Relaxed surfaces of C15Ta6Nb12S6Li (P-31m)

Miller indices refer to the conventional cell with roughly a = 5.5 Å, c = 19.6 Å. A slab's termination, or an adsorbate's site, needn't be the most stable one. Unless it was free, the lattice is the bulk crystal's, which may come from another functional.

A (0001) slab (30 C, 2 Li, 24 Nb, 12 S and 12 Ta atoms), relaxed in r2SCAN:
80
Lattice="5.5174 0 0 0 9.5565 0 0 0 34.6343" pbc="T T F"
Li 0.004 0 7.842
S 3.65 0 9.241
S 0.928 1.623 9.246
S 0.928 7.934 9.246
S 3.684 3.194 9.256
S 0.926 4.778 9.26
S 3.684 6.362 9.256
Nb 1.834 0 10.92
Nb 4.593 1.599 10.92
Nb 1.847 3.193 10.92
Nb 4.603 4.778 10.919
Nb 1.847 6.364 10.92
Nb 4.593 7.958 10.92
C 3.671 0 12.174
C 0.919 1.591 12.177
C 3.681 3.183 12.187
C 0.927 4.778 12.19
C 3.681 6.374 12.187
C 0.919 7.965 12.177
Nb 5.51 0 13.425
Nb 2.756 1.591 13.43
Nb 0.005 3.184 13.427
Nb 2.769 4.778 13.43
Nb 0.005 6.372 13.427
Nb 2.756 7.965 13.43
C 1.837 0 14.756
C 4.597 1.593 14.756
C 1.84 3.185 14.757
C 4.601 4.778 14.758
C 1.84 6.371 14.757
C 4.597 7.964 14.756
Ta 3.679 0 16.067
Ta 0.919 1.591 16.066
Ta 3.679 3.184 16.067
Ta 0.92 4.778 16.066
Ta 3.679 6.372 16.067
Ta 0.919 7.966 16.066
C 5.516 0 17.318
C 2.758 1.593 17.317
C 0.001 3.185 17.317
C 2.76 4.778 17.317
C 0.001 6.371 17.317
C 2.758 7.964 17.317
Ta 1.838 0 18.569
Ta 4.598 1.594 18.568
Ta 1.84 3.188 18.569
Ta 4.597 4.778 18.568
Ta 1.84 6.369 18.569
Ta 4.598 7.963 18.568
C 3.675 0 19.877
C 0.918 1.593 19.877
C 3.679 3.186 19.878
C 0.922 4.778 19.879
C 3.679 6.371 19.878
C 0.918 7.963 19.877
Nb 5.507 0 21.205
Nb 2.753 1.594 21.207
Nb 0.003 3.187 21.204
Nb 2.766 4.778 21.21
Nb 0.003 6.369 21.204
Nb 2.753 7.962 21.207
C 1.831 0 22.444
C 4.595 1.595 22.447
C 4.595 7.961 22.447
C 1.839 3.187 22.457
C 4.605 4.778 22.46
C 1.839 6.369 22.457
Nb 3.673 0 23.715
Nb 0.912 1.586 23.715
Nb 3.684 3.18 23.714
Nb 0.925 4.778 23.714
Nb 3.684 6.377 23.714
Nb 0.912 7.971 23.715
S 1.833 0 25.374
S 4.592 1.584 25.378
S 1.831 3.155 25.389
S 4.627 4.778 25.393
S 1.831 6.401 25.389
S 4.592 7.972 25.378
Li 2.755 4.778 26.792

A (2-1-13) slab (75 C, 5 Li, 60 Nb, 30 S and 30 Ta atoms), relaxed in r2SCAN with the first 83 atoms held:
200
Lattice="9.5565 0 0 4.7782 21.3995 0 0 0 28.6123" pbc="T T F"
C 4.778 17.132 11.762
C 7.964 17.132 11.762
C 11.149 17.132 11.762
S 4.778 8.272 12.034
S 7.962 8.271 12.036
S 11.151 8.271 12.036
Ta 6.369 15.624 12.126
Ta 9.556 15.623 12.129
Ta 12.743 15.624 12.126
Nb 3.184 2.342 12.541
Nb 6.373 2.342 12.541
Nb 9.556 2.343 12.538
C 4.778 14.058 12.468
C 7.963 14.059 12.467
C 11.15 14.059 12.467
Nb 3.185 12.479 12.802
Nb 6.371 12.479 12.802
Nb 9.556 12.475 12.801
C 1.592 0.823 12.9
C 4.778 0.823 12.899
C 7.964 0.823 12.9
Li 4.778 5.899 13.034
C 4.778 10.974 13.169
C 7.964 10.974 13.168
C 11.148 10.974 13.168
Nb 4.778 20.722 13.268
Nb 7.964 20.718 13.266
Nb 11.149 20.718 13.266
Nb 3.184 9.456 13.528
Nb 6.373 9.456 13.528
Nb 9.556 9.454 13.53
C 6.371 19.138 13.601
C 9.556 19.138 13.6
C 12.741 19.138 13.601
Ta 4.778 17.573 13.94
Ta 7.965 17.572 13.942
Ta 11.148 17.572 13.942
S 1.594 3.526 14.032
S 4.778 3.525 14.035
S 7.962 3.526 14.032
C 6.371 16.065 14.306
C 9.556 16.065 14.306
C 12.742 16.065 14.306
S 3.184 7.205 14.58
S 6.372 7.205 14.58
S 9.556 7.205 14.578
Ta 4.778 14.556 14.673
Ta 7.965 14.557 14.67
Ta 11.148 14.557 14.67
C 3.185 12.992 15.011
C 6.371 12.992 15.011
C 9.556 12.992 15.012
Nb 1.594 1.275 15.085
Nb 4.778 1.276 15.082
Nb 7.962 1.275 15.085
Nb 4.778 11.408 15.345
Nb 7.964 11.412 15.346
Nb 11.149 11.412 15.346
C 4.778 21.156 15.443
C 7.964 21.155 15.444
C 11.148 21.155 15.444
Li 9.556 4.832 15.578
C 3.186 9.908 15.712
C 6.37 9.908 15.712
C 9.556 9.907 15.713
Nb 6.371 19.651 15.81
Nb 9.556 19.655 15.812
Nb 12.742 19.651 15.81
Nb 4.778 8.388 16.074
Nb 7.962 8.389 16.072
Nb 11.151 8.389 16.072
C 4.778 18.071 16.144
C 7.963 18.071 16.145
C 11.15 18.071 16.145
Ta 6.369 16.505 16.486
Ta 9.556 16.506 16.484
Ta 12.743 16.505 16.486
S 3.184 2.459 16.576
S 6.372 2.459 16.576
S 9.556 2.458 16.579
C 4.778 14.998 16.85
C 7.964 14.998 16.85
C 11.149 14.998 16.85
Nb 3.193 4.013 7.413
Nb 6.364 4.013 7.413
Nb 9.556 4.001 7.406
C 1.595 2.646 7.673
C 4.778 2.643 7.668
C 7.961 2.646 7.673
Nb 3.185 1.202 8.32
Nb 6.372 1.202 8.32
Nb 9.556 1.2 8.319
S 4.778 5.542 8.483
S 1.584 5.553 8.473
S 7.973 5.553 8.473
C 6.371 21.088 8.541
C 9.556 21.087 8.538
C 12.742 21.088 8.541
Ta 4.778 19.638 9.051
Ta 7.964 19.638 9.053
Ta 11.149 19.638 9.053
C 6.371 18.112 9.188
C 9.556 18.112 9.188
C 12.742 18.112 9.188
S 9.556 9.528 9.303
S 3.186 9.632 9.295
S 6.371 9.632 9.295
Ta 4.778 16.651 9.729
Ta 7.965 16.651 9.728
Ta 11.148 16.651 9.728
Nb 1.592 3.388 9.86
Nb 4.778 3.384 9.856
Nb 7.965 3.388 9.86
C 6.372 15.112 9.906
C 9.556 15.111 9.905
C 12.741 15.112 9.906
Li 9.556 7.243 10.222
C 3.184 1.831 10.313
C 6.373 1.831 10.313
C 9.556 1.833 10.31
Nb 4.778 13.613 10.414
Nb 7.963 13.619 10.415
Nb 11.15 13.619 10.415
C 3.188 12.112 10.602
C 6.369 12.112 10.602
C 9.556 12.099 10.594
Nb 1.594 0.313 10.783
Nb 4.778 0.315 10.784
Nb 7.963 0.313 10.783
Nb 4.778 10.559 10.864
Nb 7.963 10.56 10.862
Nb 11.15 10.56 10.862
C 4.778 20.158 11.063
C 7.963 20.158 11.065
C 11.149 20.158 11.065
S 3.189 4.572 11.347
S 6.368 4.572 11.347
S 9.556 4.581 11.338
Ta 6.37 18.619 11.465
Ta 9.556 18.621 11.464
Ta 12.743 18.619 11.465
Ta 3.186 13.513 17.147
Ta 6.37 13.513 17.147
Ta 9.556 13.512 17.148
S 4.778 6.147 17.279
S 1.589 6.156 17.271
S 7.967 6.156 17.271
C 4.778 11.974 17.549
C 7.964 11.974 17.547
C 11.149 11.974 17.547
Nb 9.556 0.135 17.742
Nb 3.185 0.169 17.743
Nb 6.372 0.169 17.743
Nb 3.185 10.417 17.829
Nb 6.372 10.417 17.829
Nb 9.556 10.417 17.827
C 6.37 20.023 18.015
C 9.556 20.033 18.018
C 12.743 20.023 18.015
Nb 4.778 18.506 18.2
Nb 7.964 18.516 18.196
Nb 11.149 18.516 18.196
C 4.778 8.896 18.301
C 7.962 8.898 18.299
C 11.151 8.898 18.299
Li 4.778 3.499 18.356
C 6.372 17.02 18.707
C 9.556 17.021 18.706
C 12.741 17.02 18.707
Nb 3.188 7.346 18.754
Nb 6.369 7.346 18.754
Nb 9.556 7.354 18.755
Ta 4.778 15.479 18.884
Ta 7.964 15.482 18.883
Ta 11.149 15.482 18.883
Li 9.556 2.945 19.044
S 1.591 1.152 19.321
S 4.778 1.213 19.292
S 7.966 1.152 19.321
C 3.185 14.019 19.425
C 6.371 14.019 19.425
C 9.556 14.02 19.422
Ta 4.778 12.494 19.561
Ta 7.964 12.494 19.56
Ta 11.149 12.494 19.56
C 3.185 11.045 20.071
C 6.372 11.045 20.071
C 9.556 11.046 20.077
S 3.197 5.18 20.155
S 6.359 5.18 20.155
S 9.556 5.185 20.159
Nb 4.778 9.533 20.293
Nb 7.964 9.533 20.294
Nb 11.149 9.533 20.294
C 3.184 8.093 20.941
C 6.372 8.093 20.941
C 9.556 8.084 20.943
Nb 1.601 6.729 21.21
Nb 4.778 6.735 21.216
Nb 7.955 6.729 21.21

A (2-1-12) slab (60 C, 4 Li, 48 Nb, 24 S and 24 Ta atoms), relaxed in r2SCAN with the first 74 atoms held:
160
Lattice="9.5565 0 0 0 20.4911 0 0 0 28.2856" pbc="T T F"
C 0 20.482 11.732
C 3.185 20.482 11.733
C 6.371 20.482 11.733
Nb 0 13.771 11.766
Nb 3.185 13.775 11.767
Nb 6.371 13.775 11.767
C 1.592 12.327 12.317
C 4.778 12.327 12.318
C 7.964 12.327 12.317
Ta 1.591 18.97 12.266
Ta 4.778 18.971 12.263
Ta 7.965 18.97 12.266
Nb 0 3.684 12.764
Nb 3.184 3.684 12.766
Nb 6.373 3.684 12.766
Li 4.778 7.274 12.814
C 0 17.52 12.814
C 3.185 17.52 12.814
C 6.371 17.52 12.814
Nb 0 10.864 12.865
Nb 3.184 10.865 12.863
Nb 6.373 10.865 12.863
C 1.592 2.221 13.312
C 4.778 2.221 13.31
C 7.964 2.221 13.312
Ta 1.591 16.069 13.363
Ta 4.778 16.069 13.365
Ta 7.965 16.069 13.363
Nb 0 0.778 13.863
Nb 3.185 0.774 13.861
Nb 6.371 0.774 13.861
C 0 14.558 13.897
C 3.185 14.558 13.896
C 6.371 14.558 13.896
S 1.594 5.044 14.1
S 4.778 5.043 14.102
S 7.962 5.044 14.1
S 0 8.763 14.184
S 3.184 8.762 14.186
S 6.372 8.762 14.186
Nb 1.593 13.032 14.424
Nb 4.778 13.028 14.423
Nb 7.964 13.032 14.424
C 1.593 19.739 14.39
C 4.778 19.739 14.389
C 7.963 19.739 14.39
Ta 0 18.228 14.92
Ta 3.187 18.228 14.923
Ta 6.369 18.228 14.923
C 0 11.584 14.975
C 3.186 11.585 14.974
C 6.37 11.585 14.974
Nb 1.594 2.941 15.423
Nb 4.778 2.942 15.42
Nb 7.962 2.941 15.423
Li 0 6.531 15.471
Nb 1.594 10.122 15.519
Nb 4.778 10.121 15.522
Nb 7.962 10.122 15.519
C 1.593 16.777 15.471
C 4.778 16.777 15.471
C 7.964 16.777 15.471
C 0 1.479 15.967
C 3.186 1.478 15.969
C 6.37 1.478 15.969
Ta 0 15.326 16.022
Ta 3.187 15.326 16.02
Ta 6.369 15.326 16.02
Nb 1.593 0.031 16.518
Nb 4.778 0.035 16.519
Nb 7.964 0.031 16.518
C 1.593 13.815 16.553
C 4.778 13.815 16.553
C 7.963 13.815 16.553
Nb 0 4.674 7.432
Nb 3.186 4.674 7.433
Nb 6.371 4.674 7.433
C 1.593 3.356 7.872
C 4.778 3.356 7.874
C 7.964 3.356 7.872
S 1.593 6.333 8.29
S 4.778 6.331 8.289
S 7.964 6.333 8.29
Nb 0 2.022 8.703
Nb 3.185 2.02 8.704
Nb 6.371 2.02 8.704
C 1.593 0.539 9.102
C 4.778 0.539 9.102
C 7.964 0.539 9.102
Ta 0 19.685 9.795
Ta 3.185 19.684 9.796
Ta 6.371 19.684 9.796
Nb 1.603 4.38 9.945
Nb 7.954 4.38 9.945
Nb 4.778 4.381 9.952
C 1.593 18.158 10.142
C 4.778 18.157 10.14
C 7.963 18.158 10.142
C 0 2.91 10.597
C 3.187 2.906 10.601
C 6.37 2.906 10.601
Ta 0 16.771 10.851
Ta 3.186 16.772 10.851
Ta 6.371 16.772 10.851
C 1.593 15.244 11.18
C 4.778 15.245 11.18
C 7.963 15.244 11.18
Nb 1.591 1.464 11.265
Nb 4.778 1.466 11.267
Nb 7.966 1.464 11.265
S 0 5.716 11.275
S 3.188 5.746 11.282
S 6.368 5.746 11.282
S 1.602 9.717 11.377
S 7.954 9.717 11.377
S 4.778 9.605 11.479
Li 0 8.031 11.746
Li 4.778 5.775 16.539
S 0 4.201 16.807
S 3.176 4.089 16.908
S 6.381 4.089 16.908
S 1.59 8.059 17.004
S 4.778 8.09 17.01
S 7.966 8.059 17.004
Nb 0 12.34 17.019
Nb 3.187 12.342 17.02
Nb 6.369 12.342 17.02
C 0 19.052 17.105
C 3.185 19.053 17.106
C 6.371 19.053 17.106
Ta 1.592 17.525 17.435
Ta 4.778 17.526 17.434
Ta 7.964 17.525 17.435
C 1.592 10.9 17.685
C 4.778 10.896 17.688
C 7.965 10.9 17.685
C 0 16.14 18.146
C 3.185 16.139 18.143
C 6.371 16.139 18.143
Nb 0 9.425 18.334
Nb 3.175 9.425 18.34
Nb 6.381 9.425 18.34
Ta 1.593 14.613 18.49
Ta 4.778 14.611 18.491
Ta 7.964 14.613 18.49
C 0 13.266 19.184
C 3.185 13.267 19.183
C 6.371 13.267 19.183
Nb 1.593 11.786 19.582
Nb 4.778 11.784 19.582
Nb 7.963 11.786 19.582
S 0 7.475 19.997
S 3.186 7.472 19.995
S 6.371 7.472 19.995
C 0 10.45 20.412
C 3.186 10.45 20.413
C 6.371 10.45 20.413
Nb 1.592 9.132 20.852
Nb 4.778 9.132 20.853
Nb 7.964 9.132 20.852

A (2-1-11) slab (60 C, 4 Li, 48 Nb, 24 S and 24 Ta atoms), relaxed in r2SCAN with the first 93 atoms held:
160
Lattice="9.5565 0 0 4.7782 19.9262 0 0 0 30.4361" pbc="T T F"
Ta 4.778 17.416 11.859
Ta 7.965 17.416 11.857
Ta 11.148 17.416 11.857
C 3.185 1.263 12.385
C 6.371 1.263 12.385
C 9.556 1.263 12.385
Li 4.778 8.626 12.486
C 6.371 15.989 12.586
C 9.556 15.989 12.587
C 12.741 15.989 12.586
Nb 3.184 5.061 12.917
Nb 6.373 5.061 12.917
Nb 9.556 5.062 12.914
Ta 6.369 19.763 13.115
Ta 9.556 19.763 13.112
Ta 12.743 19.763 13.115
Nb 4.778 14.543 13.313
Nb 7.964 14.547 13.314
Nb 11.149 14.547 13.314
S 3.184 10.284 13.647
S 6.372 10.284 13.647
S 9.556 10.284 13.644
C 1.592 3.685 13.653
C 4.778 3.685 13.651
C 7.964 3.685 13.653
C 4.778 18.398 13.852
C 7.964 18.398 13.852
C 11.149 18.398 13.852
S 1.594 6.587 14.057
S 4.778 6.587 14.06
S 7.962 6.587 14.057
C 3.186 13.186 14.051
C 6.37 13.186 14.051
C 9.556 13.186 14.053
Nb 3.185 2.323 14.39
Nb 6.371 2.323 14.39
Nb 9.556 2.328 14.391
Ta 6.369 17.034 14.589
Ta 9.556 17.034 14.591
Ta 12.743 17.034 14.589
Nb 4.778 11.809 14.79
Nb 7.962 11.809 14.787
Nb 11.151 11.809 14.787
C 1.593 0.881 15.118
C 4.778 0.881 15.117
C 7.963 0.881 15.118
Li 9.556 8.244 15.218
C 4.778 15.607 15.319
C 7.963 15.607 15.319
C 11.15 15.607 15.319
Nb 1.594 4.679 15.649
Nb 4.778 4.68 15.646
Nb 7.962 4.679 15.649
Ta 4.778 19.381 15.845
Ta 7.965 19.381 15.847
Ta 11.148 19.381 15.847
Nb 6.371 14.165 16.046
Nb 9.556 14.161 16.045
Nb 12.742 14.165 16.046
C 3.186 3.303 16.385
C 6.37 3.303 16.385
C 9.556 3.303 16.383
S 4.778 9.902 16.377
S 7.962 9.902 16.379
S 11.151 9.902 16.379
C 6.371 18.017 16.584
C 9.556 18.017 16.584
C 12.742 18.017 16.584
S 3.184 6.205 16.789
S 6.372 6.205 16.789
S 9.556 6.205 16.792
C 4.778 12.804 16.785
C 7.964 12.804 16.784
C 11.148 12.804 16.784
Nb 1.593 1.941 17.122
Nb 4.778 1.946 17.123
Nb 7.964 1.941 17.122
Ta 4.778 16.652 17.324
Ta 7.965 16.652 17.321
Ta 11.148 16.652 17.321
Nb 3.184 11.427 17.519
Nb 6.373 11.427 17.519
Nb 9.556 11.427 17.522
C 3.185 0.499 17.85
C 6.371 0.499 17.85
C 9.556 0.5 17.849
Li 4.778 7.862 17.95
C 6.371 15.225 18.051
C 9.556 15.225 18.052
C 12.741 15.225 18.051
Ta 6.369 18.999 18.579
Ta 9.556 18.999 18.577
Ta 12.743 18.999 18.579
Nb 3.185 5.363 7.502
Nb 6.371 5.363 7.502
Nb 9.556 5.368 7.511
C 1.595 4.118 8.111
C 4.778 4.114 8.105
C 7.962 4.118 8.111
S 4.778 7.118 8.141
S 7.962 7.124 8.135
S 11.151 7.124 8.135
Nb 3.185 2.899 9.109
Nb 6.372 2.899 9.109
Nb 9.556 2.897 9.107
C 1.593 1.487 9.692
C 4.778 1.486 9.691
C 7.964 1.487 9.692
Nb 1.587 5.402 10.041
Nb 4.778 5.391 10.035
Nb 7.969 5.402 10.041
Ta 3.186 0.249 10.559
Ta 6.371 0.249 10.559
Ta 9.556 0.25 10.559
C 3.183 4.014 10.877
C 6.373 4.014 10.877
C 9.556 4.01 10.872
C 9.556 18.685 11.049
C 6.371 18.688 11.052
C 12.742 18.688 11.052
S 3.191 6.917 11.184
S 6.366 6.917 11.184
S 9.556 6.908 11.185
Nb 1.595 2.675 11.729
Nb 4.778 2.676 11.728
Nb 7.962 2.675 11.729
Nb 4.778 13.816 18.712
Nb 7.964 13.819 18.709
Nb 11.149 13.819 18.709
S 9.556 9.57 19.225
S 3.193 9.567 19.257
S 6.364 9.567 19.257
C 4.778 17.731 19.388
C 7.963 17.73 19.386
C 11.15 17.73 19.386
C 3.182 12.47 19.562
C 6.375 12.47 19.562
C 9.556 12.467 19.565
Ta 6.371 16.242 19.877
Ta 9.556 16.241 19.877
Ta 12.742 16.242 19.877
Nb 4.778 11.098 20.396
Nb 7.959 11.095 20.393
Nb 11.153 11.095 20.393
C 4.778 15.005 20.746
C 7.964 15.003 20.746
C 11.149 15.003 20.746
Li 9.556 8.131 21.016
Nb 6.374 13.595 21.328
Nb 9.556 13.593 21.328
Nb 12.739 13.595 21.328
S 7.955 9.345 22.35
S 11.158 9.345 22.35
S 4.778 9.371 22.305
C 4.778 12.377 22.328
C 7.963 12.363 22.319
C 11.15 12.363 22.319
Nb 3.2 11.128 22.936
Nb 6.357 11.128 22.936
Nb 9.556 11.137 22.939
